Relaxed surfaces of HgRb2Se2 (Ibam)

Miller indices refer to the conventional cell with roughly a = 7.2 Å, b = 13.8 Å, c = 6.9 Å. A slab's termination, or an adsorbate's site, needn't be the most stable one. Unless it was free, the lattice is the bulk crystal's, which may come from another functional.

A (101) slab (6 Hg, 12 Rb and 12 Se atoms), relaxed in r2SCAN+rVV10:
30
Lattice="8.549 0 0 -2.668 8.122 0 0 0 29.1536" pbc="T T F"
Se 1.041 4.391 8.049
Rb -1.796 6.225 8.039
Hg 2.534 6.293 8.156
Se 6.584 0.18 8.448
Rb 3.549 2.167 8.73
Rb -0.716 2.685 10.507
Se 4.973 4.583 10.569
Hg 4.984 7.188 10.781
Se 1.719 0.1 10.899
Rb 1.742 6.015 11.487
Rb 3.983 2.247 12.967
Se 6.691 0.14 13.054
Hg 0.728 1.015 13.224
Rb 6.411 5.625 13.606
Se 0.739 3.695 13.73
Se 2.109 0.238 15.423
Rb 2.318 6.43 15.547
Hg 2.12 2.918 15.929
Se 4.706 3.793 16.1
Rb 7.414 1.687 16.187
Rb -1.562 6.04 17.666
Se 1.129 3.833 18.255
Hg 3.745 4.867 18.373
Rb 3.564 1.248 18.647
Se 3.756 7.473 18.584
Rb 7.848 1.767 20.424
Se 4.813 3.753 20.705
Hg 6.195 5.763 20.998
Rb 1.976 5.831 21.115
Se -0.861 7.664 21.104

A (011) slab (6 Hg, 12 Rb and 12 Se atoms), relaxed in r2SCAN+rVV10:
30
Lattice="7.2011 0 0 -3.6006 7.7538 0 0 0 33.2455" pbc="T T F"
Se 1.691 2.688 7.869
Rb 5.285 2.858 8.044
Hg 1.384 0.4 8.598
Rb 1.33 5.802 9.513
Se -2.281 5.927 9.653
Se 5.679 1.243 10.976
Rb 2.338 1.865 11.479
Hg 3.533 7.067 11.891
Rb -1.327 4.316 12.632
Se 2.134 4.879 12.849
Se -2.149 7.477 14.105
Rb 4.871 0.201 14.369
Hg 3.584 5.403 15.054
Rb 1.274 2.828 15.756
Se 5.018 3.266 15.948
Se 2.183 5.962 17.298
Rb -1.274 6.399 17.489
Hg 3.618 3.825 18.191
Rb 5.93 1.273 18.876
Se 2.149 1.75 19.14
Se 5.067 4.348 20.396
Rb 1.327 4.911 20.613
Hg 3.668 2.16 21.354
Rb -2.338 7.363 21.766
Se 5.123 0.231 22.269
Se 2.281 3.3 23.593
Rb -1.33 3.425 23.732
Hg 2.217 1.074 24.647
Rb 1.917 6.369 25.202
Se -1.691 6.539 25.377

A (010) slab (4 Hg, 8 Rb and 8 Se atoms), relaxed in r2SCAN+rVV10:
20
Lattice="6.9783 0 0 0 7.2011 0 0 0 26.7877" pbc="T T F"
Rb 3.489 1.353 7.962
Rb 0 5.848 7.962
Se 0 2.148 8.43
Se 3.489 5.054 8.43
Hg 1.745 3.601 9.931
Hg 5.234 3.601 9.931
Se 3.489 2.153 11.424
Se 0 5.048 11.424
Rb 0 1.281 11.915
Rb 3.489 5.921 11.915
Rb 3.489 2.32 14.873
Rb 0 4.881 14.873
Se 0 1.448 15.364
Se 3.489 5.753 15.364
Hg 1.745 0 16.857
Hg 5.234 0 16.857
Se 3.489 1.453 18.358
Se 0 5.748 18.358
Rb 0 2.248 18.826
Rb 3.489 4.954 18.826

A (021) slab (10 Hg, 20 Rb and 20 Se atoms), relaxed in r2SCAN+rVV10:
50
Lattice="7.2011 0 0 0 19.6615 0 0 0 26.0862" pbc="T T F"
Hg 4.795 8.338 7.861
Hg 6.007 18.169 7.861
Se 5.638 0.902 7.97
Se 4.664 5.883 8.019
Se 5.163 10.733 7.97
Se 6.138 15.713 8.019
Rb 1.029 6 8.098
Rb 2.571 15.831 8.098
Rb 2.042 1.126 8.353
Rb 1.559 10.957 8.353
Rb 5.726 3.346 10.396
Se 1.961 8.328 10.421
Rb 5.076 13.177 10.396
Se 1.64 18.158 10.421
Hg 3.467 6.192 10.51
Hg 0.133 16.023 10.51
Se 2.076 3.753 10.699
Se 1.524 13.584 10.699
Rb 5.825 8.835 11.049
Rb 4.976 18.666 11.049
Se 5.005 5.843 12.702
Se 5.797 15.674 12.702
Rb 1.234 0.951 12.866
Rb 2.367 10.782 12.866
Hg 3.405 3.639 13.043
Hg 0.196 13.47 13.043
Rb 1.234 6.326 13.221
Rb 2.367 16.157 13.221
Se 5.005 1.434 13.385
Se 5.797 11.265 13.385
Rb 4.976 8.273 15.037
Rb 5.825 18.104 15.037
Se 2.076 3.525 15.387
Se 1.524 13.355 15.387
Hg 3.467 1.086 15.577
Hg 0.133 10.917 15.577
Rb 5.726 3.932 15.69
Se 1.64 8.781 15.665
Rb 5.076 13.762 15.69
Se 1.961 18.612 15.665
Rb 2.042 6.152 17.733
Rb 1.559 15.982 17.733
Rb 1.029 1.278 17.988
Rb 2.571 11.109 17.988
Se 4.664 1.395 18.067
Se 5.638 6.376 18.116
Se 6.138 11.226 18.067
Se 5.163 16.207 18.116
Hg 6.007 8.771 18.226
Hg 4.795 18.601 18.226

A (211) slab (8 Hg, 16 Rb and 16 Se atoms), relaxed in r2SCAN+rVV10:
40
Lattice="8.549 0 0 0.1802 13.0555 0 0 0 27.0657" pbc="T T F"
Se 1.986 12.549 7.917
Rb 6.716 5.573 8.205
Hg 0.411 10.706 8.225
Se 1.022 3.896 8.63
Se 7.603 8.738 8.716
Rb 4.898 10.814 8.937
Hg 0.157 1.494 9.007
Rb 3.856 1.997 9.054
Rb 2.042 7.218 9.614
Se 6.652 0.29 9.887
Se 4.644 5.184 10.877
Hg 2.062 4.04 11.148
Rb 0.807 11.69 11.54
Rb 7.346 3.071 11.929
Se 2.06 1.594 12.045
Rb 6.872 7.961 12.043
Se 3.631 9.557 11.98
Se 1.052 5.992 12.741
Hg 3.629 6.9 12.702
Rb 5.037 12.866 12.757
Rb 3.507 3.802 14.309
Se 7.492 10.675 14.325
Hg 4.915 9.767 14.364
Se 6.304 2.017 15.021
Rb 1.672 8.706 15.022
Rb 1.018 0.541 15.137
Se 4.913 7.11 15.086
Rb 7.738 4.977 15.526
Hg 6.482 12.627 15.917
Se 3.9 11.483 16.189
Se 1.712 3.322 17.178
Rb 6.503 9.449 17.451
Rb 4.508 1.615 18.011
Hg 8.208 2.117 18.059
Rb 3.646 5.853 18.129
Se 0.941 7.929 18.35
Se 7.522 12.772 18.436
Hg 8.133 5.961 18.841
Rb 1.828 11.094 18.861
Se 6.559 4.118 19.148

A (100) slab (6 Hg, 12 Rb and 12 Se atoms), relaxed in r2SCAN+rVV10:
30
Lattice="6.9783 0 0 0 13.8487 0 0 0 26.7017" pbc="T T F"
Hg 1.745 0 9.125
Rb 0.097 5.086 9.079
Rb 3.392 8.762 9.079
Se 0.154 1.797 9.351
Se 3.335 12.052 9.351
Se 3.492 5.481 10.071
Se 6.976 8.367 10.071
Rb 3.936 2.176 10.333
Rb 6.531 11.673 10.333
Hg 5.234 6.924 11.544
Hg 1.745 6.924 11.559
Rb 0.11 1.993 12.827
Rb 3.38 11.856 12.827
Se 6.958 5.437 13.021
Se 3.509 8.412 13.021
Se 3.509 1.487 13.68
Se 6.958 12.361 13.68
Rb 3.38 4.931 13.874
Rb 0.11 8.917 13.874
Hg 1.745 0 15.142
Hg 5.234 0 15.158
Rb 6.531 4.748 16.368
Rb 3.936 9.1 16.368
Se 6.976 1.443 16.631
Se 3.492 12.406 16.631
Se 3.335 5.127 17.351
Se 0.154 8.722 17.351
Rb 3.392 1.838 17.623
Hg 1.745 6.924 17.577
Rb 0.097 12.011 17.623

A (031) slab (6 Hg, 12 Rb and 12 Se atoms), relaxed in r2SCAN+rVV10:
30
Lattice="7.2011 0 0 -3.6006 12.5505 0 0 0 26.9057" pbc="T T F"
Rb 1.204 5.646 8.076
Se 4.825 5.606 8.063
Hg 4.882 8.052 8.352
Se -2.03 10.396 8.901
Rb 1.552 10.468 9.338
Rb 5.831 2.674 9.873
Se 2.159 2.992 10.234
Hg 3.522 5.375 10.549
Se 2.045 7.51 10.843
Rb -1.315 7.852 11.56
Rb -2.253 12.303 11.775
Se 5.013 0.057 12.162
Hg 3.503 2.359 12.458
Se 5.104 4.582 12.609
Rb 1.294 4.951 13.184
Rb 2.306 9.42 13.722
Se -1.503 9.789 14.297
Hg 0.098 12.012 14.447
Se 2.188 1.763 14.743
Rb 5.854 2.068 15.131
Rb 4.916 6.519 15.346
Se 1.556 6.861 16.062
Hg 0.079 8.996 16.357
Se 1.442 11.379 16.671
Rb -2.231 11.697 17.033
Rb 2.048 3.903 17.568
Se 5.631 3.975 18.005
Hg -1.281 6.319 18.554
Rb 2.396 8.725 18.83
Se -1.225 8.765 18.843

A (112) slab (8 Hg, 16 Rb and 16 Se atoms), relaxed in r2SCAN+rVV10:
40
Lattice="8.549 0 0 -0.3649 13.2915 0 0 0 27.5905" pbc="T T F"
Se 7.253 11.201 8.09
Rb 3.623 4.415 8.302
Se 6.114 6.487 8.654
Hg 6.034 13.164 8.791
Rb 1.722 12.672 9.011
Hg 4.64 8.296 9.341
Rb 0.232 8.364 9.253
Se 4.969 1.65 9.744
Rb 7.755 3.842 10.337
Se 3.123 9.87 10.479
Se 2.064 5.588 10.964
Rb 6.257 11.123 11.515
Se 0.328 0.641 11.572
Hg 6.437 1.257 12.203
Hg 2.008 7.876 12.208
Rb 5.247 6.551 12.262
Rb 3.024 2.539 12.498
Se 7.982 8.599 12.926
Rb 1.786 11.397 13.295
Se 6.361 3.66 13.596
Se 4.676 13.139 13.994
Rb 0.702 5.402 14.295
Se 3.055 8.2 14.665
Rb 8.378 0.969 15.092
Rb 5.79 10.248 15.328
Hg 4.965 2.25 15.387
Hg 0.48 8.923 15.383
Se 2.525 2.867 16.019
Rb 4.779 5.676 16.076
Se 0.424 11.211 16.627
Se 7.914 6.929 17.111
Rb 3.282 12.957 17.253
Se 6.433 1.857 17.846
Hg 6.397 8.503 18.25
Rb 2.256 8.435 18.338
Rb 0.766 4.127 18.579
Hg 5.003 3.635 18.8
Se 4.923 10.312 18.937
Rb 7.414 12.383 19.288
Se 3.783 5.598 19.5
